Relaxed structures from a DFT study of these cases:
- an O vacancy with added 2 H near the interface of amorphous HfO2 on amorphous InGaZn4O7
- an O vacancy near the interface of amorphous HfO2 on amorphous InGaZn4O7

They can include metastable forms and reference structures, such as a clean host or a free molecule. Learned potentials proposed many of the starting structures, and made any amorphous part.

A periodic cell (Ga11H2Hf40In11O156Zn44, charge +1, net moment 1 μB), relaxed in r2SCAN:
264
Lattice="11 0 0 0 11 0 0 0 26.5684" pbc="T T T"
O 4.407 8.605 0.103
O 10.945 7.123 0.547
O 2.964 6.455 0.641
In 1.47 2.549 0.834
O 6.762 8.972 0.923
O 9.706 9.503 0.875
Zn 0.12 10.815 1.041
Zn 7.309 7.111 1.109
O 1.89 9.988 1.24
O 6.151 5.552 1.313
Zn 2.877 8.367 1.427
Zn 5.883 1.803 1.459
O 1.275 4.499 1.47
O 5.181 10.982 1.5
In 7.972 10.512 1.602
O 10.827 1.595 1.989
Zn 4.401 5.984 1.989
Zn 3.318 0.072 2.063
Zn 10.126 7.916 2.17
O 7.768 1.453 2.287
O 2.604 1.849 2.449
Zn 5.511 9.149 2.514
O 5.345 3.249 2.593
O 8.855 4.136 2.639
Ga 9.264 2.376 2.747
Zn 6.882 4.355 2.692
O 8.381 7.267 2.772
O 4.222 7.787 2.866
Zn 1.438 5.177 3.226
O 3.418 5.408 3.621
O 0.06 6.502 3.61
O 7.012 9.97 3.584
Zn 0.942 1.832 3.671
In 3.693 3.189 3.764
O 10.209 9.181 3.901
O 3.959 10.55 3.925
In 8.99 5.71 4.089
Zn 5.739 0.213 4.41
O 1.671 3.505 4.43
O 9.902 1.876 4.485
O 2.14 8.338 4.482
Zn 8.154 8.688 4.451
O 7.041 4.864 4.615
Ga 3.579 7.039 4.605
Ga 0.359 7.944 4.725
Zn 10.049 10.947 4.704
O 1.227 0.294 5.008
O 4.983 2.012 5.047
Ga 2.683 10.023 5.068
Zn 6.303 3.345 5.46
O 8.203 7.193 5.652
O 9.999 4.946 5.812
O 4.985 7.378 5.771
Zn 0.992 4.675 5.897
Zn 9.481 3.063 6.064
Zn 6.465 6.113 6.075
O 8.81 10.393 6.104
O 2.327 6.087 6.233
O 5.96 10.793 6.431
Ga 1.133 1.363 6.545
O 0.046 7.891 6.529
O 7.698 2.424 6.718
Zn 4.657 1.272 6.812
Zn 5.255 8.98 6.812
O 3.185 9.486 6.796
O 0.373 2.974 6.887
O 5.271 4.473 6.874
Ga 7.627 0.52 6.967
O 2.788 1.163 7.337
In 9.408 6.522 7.267
Zn 10.16 9.518 7.267
Zn 3.647 5.298 7.455
Zn 1.918 7.641 7.508
O 0.088 0.238 7.593
O 7.558 5.51 7.919
Ga 2.509 10.478 8.32
In 6.532 3.625 8.401
O 5.166 2.005 8.539
O 6.236 8.371 8.628
Zn 0.531 3.81 8.682
O 10.558 5.48 8.689
O 9.354 8.348 8.667
O 7.739 0.387 8.789
O 1.396 9.058 8.81
O 2.487 4.133 8.858
O 3.374 6.88 8.851
Zn 3.213 2.354 9.139
Ga 0.023 0.874 9.323
Zn 4.398 8.377 9.492
O 4.01 10.269 9.454
In 6.714 6.49 9.55
O 1.844 0.806 9.727
In 7.807 9.496 9.665
O 10.499 2.544 9.762
Zn 5.301 0.728 10.009
O 5.27 5.034 10.075
In 10.852 8.786 10.232
O 9.975 10.761 10.298
In 3.144 5.451 10.421
Ga 10.184 5.785 10.428
Zn 8.073 1.376 10.493
O 7.257 3.156 10.457
O 8.34 6.107 10.894
O 4.087 2.218 10.997
O 0.511 6.918 10.984
O 6.636 10.919 11.175
O 5.408 8.542 11.289
H 5.825 9.443 11.318
In 2.801 10.725 11.349
Zn 5.497 3.531 11.39
O 8.775 8.836 11.459
Zn 10.692 2.528 11.706
Zn 8.319 4.255 11.679
O 10.324 4.456 11.717
O 1.081 9.51 11.899
O 2.204 4.462 12.116
Zn 1.905 7.795 12.142
Zn 2.652 2.513 12.235
O 3.564 6.733 12.159
Zn 9.47 10.534 12.213
O 9.017 1.508 12.307
Zn 8.269 7.36 12.556
O 0.951 1.723 12.926
Ga 4.957 7.69 12.857
Zn 0.524 5.333 13.035
Zn 6.434 10.946 13.119
H 3.904 0.097 13.193
O 5.146 4.029 13.254
O 6.536 6.946 13.449
O 8.239 4.117 13.617
Zn 3.436 4.987 13.592
Zn 1.023 10.735 13.703
O 1.306 7.041 13.817
O 4.607 0.25 13.867
Ga 8.419 2.296 13.941
O 9.494 6.654 13.916
O 10.157 9.942 13.92
O 6.681 1.739 13.973
Zn 6.517 5.021 14.1
O 3.057 2.723 14.236
Zn 10.691 8.097 14.339
O 7.19 9.574 14.273
O 10.973 4.203 14.636
O 4.452 8.158 14.581
Hf 4.946 2.295 14.843
Hf 1.165 2.583 14.938
O 2.218 9.682 14.916
O 9.425 1.53 15.268
Hf 9.317 5.207 15.35
O 3.079 5.659 15.403
Hf 2.481 7.618 15.426
Zn 4.177 10.114 15.447
Hf 8.745 10.333 15.419
Hf 6.564 7.854 15.53
O 0.981 0.781 15.581
O 7.312 5.898 15.675
O 5.151 3.877 16.067
O 0.627 7.907 16.192
O 8.405 8.37 16.205
O 8.215 3.735 16.272
O 4.732 0.98 16.362
O 7.536 0.508 16.542
O 1.919 3.249 16.716
O 10.237 9.947 16.664
O 5.644 9.289 16.753
Hf 1.29 10.247 16.889
O 5.454 6.709 17.026
O 9.823 6.007 17.12
O 2.939 8.819 17.141
Hf 3.398 4.623 17.171
Hf 8.759 2.063 17.325
Hf 6.675 4.76 17.452
Hf 10.099 7.995 17.544
Hf 5.915 0.185 17.775
O 1.998 0.661 18.06
O 10.302 3.502 18.096
O 2.986 6.295 18.245
Hf 4.466 7.95 18.213
O 10.254 1.008 18.289
O 7.312 2.977 18.429
Hf 0.979 2.286 18.483
O 4.929 4.332 18.524
O 0.369 9.352 18.689
O 7.743 5.893 18.788
O 8.741 8.724 18.933
O 7.634 0.463 18.995
O 4.889 9.88 19.011
O 2.382 3.846 19.117
Hf 9.637 5.123 19.208
O 0.246 6.784 19.249
O 5.152 1.527 19.261
Hf 9.427 10.636 19.622
O 5.65 7.422 19.831
Hf 4.238 3.256 20.116
Hf 1.85 5.681 20.083
Hf 7.693 7.681 20.305
Hf 7.296 2.068 20.444
Hf 1.139 8.826 20.431
O 0.767 1.991 20.481
O 8.74 3.691 20.471
O 2.791 7.571 20.577
O 2.466 10.336 20.591
Hf 4.426 10.991 20.599
O 0.055 4.657 20.703
O 9.096 1.186 20.881
O 9.044 6.428 20.959
O 5.928 3.497 21.118
O 10.948 10.387 21.08
O 3.418 1.688 21.239
O 3.536 4.96 21.201
O 8.411 9.551 21.298
O 6.244 0.515 21.426
Hf 10.198 2.785 21.545
Hf 4.725 7.41 21.688
Hf 1.658 0.737 21.906
O 4.753 9.468 21.919
O 0.006 8.013 22.061
O 6.753 8.004 22.149
O 1.416 5.949 22.312
Hf 10.212 5.936 22.538
O 5.758 5.916 22.623
O 7.747 2.514 22.677
Hf 6.66 10.044 22.732
O 10.878 1.169 22.94
O 1.685 3.186 22.886
Hf 9.939 9.894 22.873
Hf 6.534 4.102 23.026
O 1.676 9.733 23.046
Hf 2.898 4.627 23.142
O 10.304 3.974 23.195
O 3.593 7.331 23.368
O 8.28 5.497 23.466
Hf 1.567 7.715 23.487
O 4.609 3.5 23.632
O 8.329 10.903 23.574
O 2.382 0.985 23.846
O 8.879 8.267 23.768
Hf 7.13 7.099 24.11
O 5.745 0.601 24.225
Hf 0.538 2.451 24.512
O 10.954 6.729 24.476
O 6.107 8.905 24.498
Hf 7.751 1.515 24.662
O 2.441 5.69 24.823
O 10.8 9.699 24.769
Hf 4.087 1.889 24.866
Zn 9.151 4.143 24.92
O 7.202 3.589 25.001
O 9.553 2.105 25.09
Hf 1.875 10.417 25.105
O 5.62 6.099 25.23
O 2.137 8.379 25.317
Hf 3.926 7.136 25.471
O 2.411 2.954 25.557
O 10.996 4.115 25.733
Hf 9.854 8.126 25.662
O 3.703 0.046 25.79
O 8.185 7.038 25.918
O 0.82 0.919 26.054
Hf 5.588 10.182 26.067
O 7.318 0.365 26.301
Zn 5.92 4.401 26.289
O 5.129 2.604 26.386
Hf 1.096 5.663 26.403

A periodic cell (Ga11H2Hf40In11O156Zn44), relaxed in r2SCAN:
264
Lattice="11 0 0 0 11 0 0 0 26.5684" pbc="T T T"
O 4.407 8.596 0.096
O 2.959 6.445 0.637
O 10.951 7.118 0.558
In 1.452 2.547 0.827
O 6.761 8.949 0.919
O 9.7 9.49 0.885
Zn 0.102 10.812 1.033
Zn 7.322 7.089 1.109
O 1.883 9.985 1.191
O 6.151 5.536 1.317
Zn 2.861 8.36 1.406
Zn 5.888 1.78 1.452
O 1.263 4.495 1.46
O 5.179 10.961 1.504
In 7.964 10.485 1.62
Zn 3.31 0.058 2.049
O 10.816 1.582 1.999
Zn 4.4 5.982 1.978
Zn 10.114 7.904 2.182
O 7.763 1.426 2.315
O 2.594 1.837 2.434
Zn 5.505 9.111 2.507
O 5.341 3.232 2.574
O 8.849 4.114 2.655
Zn 6.875 4.34 2.702
Ga 9.256 2.355 2.774
O 8.379 7.241 2.77
O 4.183 7.783 2.845
Zn 1.422 5.168 3.214
O 3.405 5.39 3.59
O 0.053 6.489 3.632
O 6.99 9.939 3.579
Zn 0.942 1.817 3.672
In 3.687 3.183 3.742
O 10.204 9.172 3.901
O 3.925 10.557 3.921
In 8.975 5.703 4.103
Zn 5.716 0.208 4.378
O 1.664 3.497 4.406
O 9.905 1.862 4.507
O 2.118 8.341 4.479
Zn 8.155 8.735 4.536
O 7.033 4.843 4.622
Ga 3.534 7.014 4.591
Ga 0.342 7.939 4.745
Zn 10.071 10.932 4.739
O 1.213 0.279 5.013
O 4.969 2.024 5.032
Ga 2.676 10.014 5.086
Zn 6.314 3.322 5.481
O 8.197 7.173 5.65
O 4.973 7.346 5.686
O 9.979 4.931 5.825
Zn 0.976 4.677 5.872
Zn 9.485 3.043 6.101
Zn 6.451 6.113 6.074
O 8.77 10.325 6.059
O 2.311 6.087 6.181
O 5.934 10.796 6.367
O 0.017 7.905 6.545
Ga 1.125 1.347 6.558
O 7.697 2.38 6.73
Zn 4.654 1.26 6.792
Zn 5.248 8.943 6.76
O 3.188 9.453 6.802
O 0.417 2.99 6.879
O 5.27 4.461 6.867
Ga 7.602 0.454 6.965
O 2.79 1.104 7.305
In 9.391 6.541 7.288
Zn 10.102 9.529 7.34
Zn 3.657 5.34 7.422
O 10.934 0.329 7.548
Zn 1.9 7.661 7.522
O 7.567 5.48 7.924
O 6.219 8.321 8.335
In 6.497 3.625 8.425
Ga 2.563 10.44 8.357
O 5.153 1.975 8.532
Zn 0.595 3.865 8.662
O 10.612 5.526 8.661
O 3.39 6.896 8.739
O 9.252 8.352 8.702
O 7.704 0.262 8.764
O 1.29 9.134 8.755
O 2.534 4.169 8.881
Zn 3.23 2.378 9.143
Ga 0.041 0.933 9.286
In 6.752 6.493 9.54
Zn 4.528 8.306 9.541
O 4.005 10.19 9.561
O 1.869 0.839 9.663
O 10.565 2.618 9.74
In 7.542 9.415 9.793
Zn 5.292 0.712 10.035
O 5.318 4.974 9.999
In 10.754 8.873 10.236
O 9.976 10.9 10.307
Zn 8.128 1.325 10.433
O 7.323 3.143 10.422
In 3.246 5.545 10.398
Ga 10.255 5.829 10.409
O 6.134 8.005 10.836
O 8.425 6.082 10.86
O 0.515 7.024 10.942
O 4.112 2.268 10.996
O 6.707 0.052 11.157
Zn 5.565 3.526 11.379
In 2.759 10.841 11.388
O 8.851 8.906 11.469
Zn 8.426 4.238 11.629
Zn 10.732 2.565 11.681
O 10.451 4.509 11.704
O 3.677 7.246 11.655
O 1.03 9.619 11.89
Zn 1.934 7.922 12.039
Zn 2.7 2.631 12.242
O 2.401 4.649 12.17
Zn 9.499 10.617 12.217
O 9.071 1.59 12.293
Zn 8.283 7.384 12.48
Ga 5.161 7.998 12.535
H 5.003 9.551 12.503
O 1.001 1.858 12.934
Zn 0.616 5.402 13.022
Zn 6.303 10.845 13.038
O 5.226 4.05 13.24
H 3.807 0.27 13.28
O 6.542 7.048 13.4
O 8.282 4.151 13.577
O 1.396 7.113 13.725
Zn 1.045 10.794 13.702
Zn 3.517 4.874 13.79
O 4.537 0.389 13.931
Ga 8.416 2.321 13.903
O 9.528 6.704 13.873
O 10.166 10.006 13.927
O 6.704 1.707 13.973
Zn 6.576 5.131 13.989
O 3.095 2.831 14.269
Zn 10.737 8.147 14.262
O 7.155 9.624 14.303
O 0.025 4.284 14.64
O 4.459 8.072 14.608
Hf 5.01 2.318 14.866
O 2.268 9.74 14.915
Hf 1.181 2.637 14.951
O 9.434 1.599 15.255
Hf 9.34 5.268 15.31
Hf 2.543 7.653 15.354
Zn 4.237 10.077 15.379
Hf 8.727 10.364 15.401
O 3.037 5.67 15.482
Hf 6.516 7.874 15.46
O 0.995 0.818 15.559
O 7.319 5.941 15.619
O 5.147 3.944 16.073
O 0.622 7.981 16.114
O 8.399 8.411 16.183
O 8.238 3.806 16.266
O 4.791 1.067 16.406
O 7.575 0.539 16.577
O 1.932 3.252 16.748
O 5.622 9.324 16.725
O 10.229 10.015 16.659
Hf 1.296 10.242 16.847
O 9.845 6.047 17.101
O 5.497 6.715 17.051
O 2.914 8.767 17.15
Hf 3.409 4.622 17.226
Hf 8.798 2.119 17.276
Hf 6.682 4.783 17.42
Hf 10.077 8.046 17.463
Hf 5.933 0.19 17.778
O 1.985 0.648 18.05
O 10.34 3.537 18.075
Hf 4.473 7.954 18.198
O 10.233 1.048 18.312
O 3.036 6.274 18.341
O 7.313 2.937 18.388
Hf 0.985 2.275 18.493
O 4.961 4.306 18.547
O 0.359 9.352 18.654
O 7.764 5.883 18.784
O 8.759 8.698 18.933
O 4.888 9.871 19.006
O 7.6 0.38 19.05
O 2.4 3.822 19.152
Hf 9.663 5.136 19.199
O 5.167 1.513 19.29
O 0.3 6.789 19.302
Hf 9.427 10.624 19.603
O 5.654 7.416 19.836
Hf 4.256 3.235 20.131
Hf 1.873 5.668 20.12
Hf 7.701 7.661 20.296
Hf 7.301 2.037 20.416
O 8.751 3.663 20.428
Hf 1.118 8.783 20.392
O 0.761 1.973 20.492
O 2.465 10.301 20.591
Hf 4.429 10.964 20.605
O 0.05 4.645 20.72
O 2.777 7.558 20.652
O 9.092 1.156 20.884
O 9.049 6.407 20.963
O 5.952 3.469 21.128
O 10.95 10.351 21.068
O 3.417 1.659 21.244
O 3.574 4.952 21.228
O 8.419 9.528 21.304
O 6.24 0.507 21.451
Hf 10.178 2.763 21.544
Hf 4.737 7.38 21.689
Hf 1.657 0.704 21.899
O 4.766 9.441 21.922
O 0.014 7.987 22.061
O 6.766 7.977 22.151
O 1.429 5.916 22.333
Hf 10.231 5.912 22.531
O 5.78 5.893 22.641
O 7.799 2.508 22.679
Hf 6.677 10.021 22.723
O 10.88 1.143 22.938
O 1.708 3.168 22.891
Hf 9.953 9.872 22.869
Hf 6.558 4.076 23.026
O 1.66 9.723 23.064
O 10.32 3.948 23.197
Hf 2.921 4.601 23.157
O 3.616 7.319 23.382
O 8.3 5.474 23.473
Hf 1.591 7.703 23.47
O 4.631 3.472 23.635
O 8.341 10.879 23.58
O 8.894 8.243 23.769
O 2.376 0.965 23.853
Hf 7.143 7.078 24.107
O 5.759 0.586 24.237
Hf 0.551 2.432 24.5
O 10.978 6.717 24.483
O 6.128 8.889 24.5
Hf 7.766 1.492 24.665
O 2.465 5.666 24.83
O 10.791 9.698 24.787
Hf 4.091 1.865 24.865
Zn 9.164 4.121 24.916
O 7.211 3.566 25.006
O 9.565 2.086 25.096
Hf 1.871 10.398 25.122
O 5.632 6.085 25.242
O 2.136 8.355 25.313
Hf 3.936 7.118 25.472
O 2.421 2.936 25.555
O 0.009 4.097 25.73
Hf 9.864 8.11 25.662
O 3.711 0.026 25.786
O 8.198 7.019 25.919
O 0.819 0.914 26.059
Hf 5.598 10.166 26.063
O 7.325 0.356 26.317
Zn 5.924 4.381 26.29
O 5.131 2.586 26.385
Hf 1.098 5.662 26.389

A periodic cell (Ga11H2Hf40In11O156Zn44, charge +4), relaxed in r2SCAN:
264
Lattice="11 0 0 0 11 0 0 0 26.5684" pbc="T T T"
O 4.421 8.574 0.21
O 10.989 7.088 0.534
O 2.996 6.446 0.649
O 9.752 9.465 0.838
In 1.473 2.477 0.873
O 6.793 8.955 0.953
Zn 0.206 10.745 1.044
Zn 7.345 7.087 1.091
O 6.179 5.533 1.284
Zn 5.883 1.789 1.486
O 1.305 4.448 1.506
Zn 2.858 8.327 1.452
O 5.159 10.969 1.541
O 1.873 9.922 1.569
In 8.028 10.502 1.553
O 10.861 1.534 2.017
Zn 4.435 5.975 1.979
Zn 3.323 0.03 2.229
O 7.806 1.436 2.233
Zn 10.2 7.902 2.16
O 2.612 1.832 2.522
Zn 5.545 9.138 2.521
O 5.38 3.254 2.609
O 8.903 4.124 2.616
Ga 9.299 2.36 2.713
Zn 6.93 4.356 2.657
O 8.443 7.237 2.756
O 4.26 7.786 2.906
Zn 1.45 5.15 3.26
O 3.431 5.413 3.618
O 7.033 9.973 3.602
Zn 0.959 1.832 3.743
O 0.103 6.517 3.658
In 3.71 3.205 3.761
O 10.207 9.173 3.936
In 9.073 5.676 4.077
O 3.977 10.565 4.093
Zn 8.181 8.621 4.325
Zn 5.779 0.191 4.472
O 9.909 1.901 4.476
O 1.696 3.504 4.495
O 7.117 4.875 4.587
Ga 3.558 7.076 4.55
O 2.144 8.384 4.585
Zn 10.052 10.964 4.648
Ga 0.366 7.959 4.792
O 5.028 2.04 5.043
O 1.196 0.293 5.142
Ga 2.672 10.052 5.208
Zn 6.351 3.368 5.421
O 8.247 7.212 5.642
O 10.02 4.948 5.873
O 4.905 7.304 5.851
Zn 1.029 4.636 5.982
Zn 6.553 6.167 5.996
Zn 9.486 3.056 6.062
O 8.858 10.567 6.124
O 2.267 6.124 6.209
O 5.94 10.858 6.535
O 0.024 7.97 6.617
Ga 1.098 1.298 6.707
Zn 4.578 1.355 6.765
O 7.694 2.479 6.788
O 5.344 4.529 6.797
Zn 5.221 8.985 6.857
Ga 7.627 0.58 7.001
O 0.326 2.92 6.983
O 3.18 9.498 6.951
Zn 3.948 5.761 7.134
In 9.405 6.538 7.29
Zn 10.032 9.579 7.261
O 2.788 1.136 7.448
Zn 1.915 7.694 7.534
O 0.189 0.127 7.857
O 7.557 5.61 7.993
In 6.506 3.754 8.395
O 5.12 2.132 8.52
O 6.138 8.405 8.51
Ga 2.565 10.459 8.535
O 3.447 6.898 8.674
O 9.167 8.456 8.679
O 7.757 0.34 8.839
Zn 0.344 3.77 8.775
O 10.595 5.574 8.759
O 1.533 8.978 9.067
Zn 3.224 2.431 9.178
O 2.209 4.03 9.22
Zn 5.678 0.605 9.475
Ga 0.21 0.863 9.547
In 6.669 6.57 9.615
Zn 4.39 8.338 9.68
O 4.134 10.306 9.71
O 10.287 2.396 9.836
O 2.036 0.862 9.89
In 7.494 9.444 9.882
O 5.239 5.039 10.017
In 10.687 8.762 10.071
In 3.131 5.563 10.282
Zn 8.128 1.537 10.467
O 7.24 3.272 10.452
Ga 10.238 5.857 10.502
O 10.733 10.684 10.842
O 8.39 6.169 10.88
O 6.099 8.126 11.034
O 6.645 0.166 11.079
O 3.937 2.325 11.171
O 0.349 7.168 11.194
Zn 5.463 3.573 11.372
O 3.649 7.391 11.44
In 3.424 0.287 11.51
O 8.796 8.99 11.507
H 1.081 10.338 11.618
Zn 8.325 4.344 11.689
Zn 10.606 2.595 11.782
O 10.387 4.525 11.755
Zn 1.957 7.996 12.103
Zn 2.435 2.969 12.234
O 2.267 4.914 12.16
O 1.838 10.022 12.208
Zn 9.477 10.688 12.335
O 8.952 1.604 12.361
Zn 8.386 7.337 12.52
Ga 5.13 7.665 12.547
Zn 6.303 0.372 12.935
O 0.947 1.887 12.934
H 7.693 9.46 12.921
O 5.08 4.183 13.196
Zn 0.492 5.587 13.154
O 4.37 0.437 13.395
O 6.624 6.989 13.461
O 8.221 4.272 13.616
O 7.439 9.973 13.713
Zn 3.361 4.989 13.773
O 1.571 7.254 13.798
O 9.63 6.716 13.884
O 10.308 9.918 13.919
O 6.645 1.96 14.006
Ga 8.41 2.453 14.027
Zn 1.135 10.774 13.973
Zn 6.474 5.055 14.133
O 4.447 8.14 14.224
O 2.873 2.974 14.265
Zn 10.892 8.092 14.444
Hf 4.787 2.395 14.703
O 10.919 4.436 14.728
Hf 0.907 2.656 14.964
Zn 4.222 10.341 15.068
O 9.745 1.885 15.18
O 2.363 9.717 15.18
Hf 9.233 5.369 15.407
Hf 8.815 10.094 15.406
O 2.979 5.65 15.489
Hf 6.248 7.812 15.473
O 1.071 0.814 15.629
Hf 2.687 7.669 15.614
O 7.069 5.888 15.834
O 8.185 8.315 15.834
O 5.051 3.906 15.998
O 5.772 9.674 16.137
O 4.733 1.096 16.186
O 8.233 3.736 16.185
O 0.736 7.563 16.188
O 7.759 0.524 16.341
O 10.354 9.682 16.578
O 1.741 3.258 16.752
O 4.807 7.184 16.787
Hf 1.337 10.385 17.068
Hf 8.926 2.047 17.186
Hf 3.28 4.522 17.154
O 9.739 5.977 17.274
Hf 6.632 4.495 17.43
Hf 5.993 0.188 17.537
O 2.685 8.813 17.48
Hf 10.433 7.84 17.705
O 10.386 0.886 18.107
O 10.239 3.433 18.135
O 2.143 0.779 18.16
O 7.324 2.748 18.265
O 2.848 6.128 18.286
O 4.874 4.247 18.471
Hf 4.103 7.857 18.526
Hf 0.959 2.3 18.55
O 8.761 8.547 18.726
O 4.951 9.834 18.737
O 7.556 5.655 18.766
O 0.323 9.462 18.788
O 7.647 0.25 18.853
O 5.207 1.479 19.164
O 2.357 3.761 19.192
Hf 9.427 4.983 19.259
O 0.439 6.981 19.356
Hf 9.462 10.489 19.519
O 5.674 7.407 19.811
Hf 4.246 3.189 20.113
Hf 1.854 5.586 20.135
Hf 7.256 1.881 20.3
Hf 7.708 7.709 20.252
O 8.629 3.557 20.418
O 2.946 7.552 20.43
Hf 4.425 10.92 20.385
O 0.688 1.983 20.535
Hf 1.163 8.759 20.481
O 2.489 10.278 20.459
O 9.071 1.058 20.743
O 10.966 4.677 20.681
O 9.008 6.378 20.885
O 3.42 1.594 21.129
O 5.961 3.347 21.092
O 8.599 9.378 21.105
O 10.993 10.354 21.104
O 3.615 4.955 21.158
O 6.212 0.424 21.341
Hf 10.05 2.656 21.603
Hf 4.794 7.367 21.689
Hf 1.66 0.657 21.826
O 4.684 9.44 21.817
O 10.999 7.961 22.088
O 6.757 8.071 22.16
O 1.467 5.962 22.256
Hf 10.236 5.887 22.483
O 7.91 2.445 22.64
O 5.859 5.864 22.588
Hf 9.867 9.806 22.804
O 10.906 1.159 22.927
O 1.81 9.649 22.932
Hf 6.388 10.099 22.851
O 1.831 3.304 23.003
Hf 6.625 4.023 22.957
O 10.355 3.925 23.174
Hf 3.061 4.721 23.159
O 3.599 7.202 23.315
O 8.324 5.453 23.427
Hf 1.562 7.673 23.521
O 8.237 10.81 23.461
O 4.696 3.478 23.632
O 2.394 0.993 23.761
O 8.874 8.21 23.759
Hf 7.146 7.058 24.069
O 5.711 0.547 24.196
Hf 0.621 2.456 24.482
O 10.971 6.662 24.469
O 5.931 8.803 24.539
Hf 7.832 1.453 24.642
O 10.871 9.583 24.645
Hf 4.083 1.901 24.88
O 7.254 3.518 24.94
Zn 9.203 4.096 24.904
O 2.476 5.701 24.857
Hf 1.895 10.416 24.963
O 9.608 2.032 25.069
O 5.63 6.052 25.203
O 2.239 8.415 25.288
Hf 3.982 7.159 25.477
O 2.447 2.891 25.634
Hf 9.879 8.069 25.637
O 0.03 4.059 25.741
O 3.687 0.017 25.762
O 8.196 7.008 25.894
O 0.865 0.836 26.034
Hf 5.549 10.148 26.135
O 7.326 0.287 26.246
Zn 5.965 4.369 26.239
O 5.194 2.559 26.373
Hf 1.137 5.602 26.433
